Relaxed crystal structures

TiAg4 (I4/m), relaxed in r2SCAN:
{"group": "I4/m", "cell": {"a": 6.495, "c": 4.03}, "sites": [["Ag", "8h", 0.2021, 0.3973, 0], ["Ti", "2a", 0, 0, 0]]}

VCo4 (I4/m), relaxed in r2SCAN:
{"group": "I4/m", "cell": {"a": 5.628, "c": 3.545}, "sites": [["Co", "8h", 0.197, 0.4027, 0], ["V", "2a", 0, 0, 0]]}

Co4Ni (P21/m), relaxed in r2SCAN:
{"group": "P2_1/m", "cell": {"a": 4.258, "b": 3.998, "c": 6.579, "beta": 108.76}, "sites": [["Ni", "2e", 0.2705, 0.25, 0.2013], ["Co", "2e", 0.6691, 0.25, 0.0026], ["Co", "2e", 0.0717, 0.25, 0.8026], ["Co", "2e", 0.4693, 0.25, 0.5994], ["Co", "2e", 0.8688, 0.25, 0.3984]]}

Co4Ni (P63/mmc), relaxed in r2SCAN:
{"group": "P6_3/mmc", "cell": {"a": 4.949, "c": 20.024}, "sites": [["Co", "2c", "1/3", "2/3", 0.25], ["Co", "6h", 0.8335, 0.667, 0.25], ["Ni", "4f", "1/3", "2/3", 0.65], ["Co", "12k", 0.8343, 0.6686, 0.6498], ["Ni", "4f", "1/3", "2/3", 0.0502], ["Co", "12k", 0.8346, 0.6692, 0.0496]]}
